Relaxed structures from a DFT study of the reaction HBr* → Br* + H* on Mo(110) precovered with 3.6 Br per nm²

They can include metastable forms and reference structures, such as a clean host or a free molecule. Learned potentials proposed many of the starting structures, and made any amorphous part.

A slab (Br4Mo64), relaxed in rev-vdW-DF2 with the first 32 atoms held:
68
Lattice="10.9074 0 0 -3.6358 10.2836 0 0 0 22.5" pbc="T T F"
Mo 0 0 6
Mo 2.727 0 6
Mo 5.454 0 6
Mo 8.181 0 6
Mo -0.909 2.571 6
Mo 1.818 2.571 6
Mo 4.545 2.571 6
Mo 7.272 2.571 6
Mo -1.818 5.142 6
Mo 0.909 5.142 6
Mo 3.636 5.142 6
Mo 6.363 5.142 6
Mo -2.727 7.713 6
Mo 0 7.713 6
Mo 2.727 7.713 6
Mo 5.454 7.713 6
Mo 0.909 1.285 8.226
Mo 3.636 1.285 8.226
Mo 6.363 1.285 8.226
Mo 9.089 1.285 8.226
Mo 0 3.856 8.226
Mo 2.727 3.856 8.226
Mo 5.454 3.856 8.226
Mo 8.181 3.856 8.226
Mo -0.909 6.427 8.226
Mo 1.818 6.427 8.226
Mo 4.545 6.427 8.226
Mo 7.272 6.427 8.226
Mo -1.818 8.998 8.226
Mo 0.909 8.998 8.226
Mo 3.636 8.998 8.226
Mo 6.363 8.998 8.226
Mo 7.29 2.575 10.448
Mo 6.344 5.137 10.448
Mo 5.472 7.717 10.448
Mo 4.526 10.28 10.448
Mo -0.001 0.008 10.472
Mo 2.737 0.013 10.459
Mo -0.905 2.575 10.47
Mo 1.807 2.558 10.458
Mo 4.545 2.563 10.472
Mo 3.632 5.138 10.47
Mo -1.818 5.15 10.472
Mo 0.919 5.155 10.458
Mo -2.723 7.716 10.47
Mo -0.01 7.7 10.459
Mo 2.728 7.705 10.472
Mo 1.814 10.28 10.47
Mo 0.983 1.208 12.65
Mo 6.41 1.263 12.637
Mo 9.043 1.308 12.638
Mo 3.561 1.363 12.65
Mo 2.791 3.843 12.615
Mo 5.508 3.832 12.591
Mo -0.064 3.87 12.615
Mo 8.127 3.881 12.591
Mo -0.834 6.35 12.65
Mo 4.591 6.405 12.638
Mo 7.225 6.449 12.637
Mo 1.744 6.504 12.65
Mo -1.883 9.012 12.615
Mo 0.974 8.984 12.615
Mo 3.69 8.973 12.591
Mo 6.309 9.023 12.591
Br 4.896 0.416 14.716
Br -0.35 2.156 14.717
Br 3.077 5.557 14.717
Br -2.169 7.297 14.716
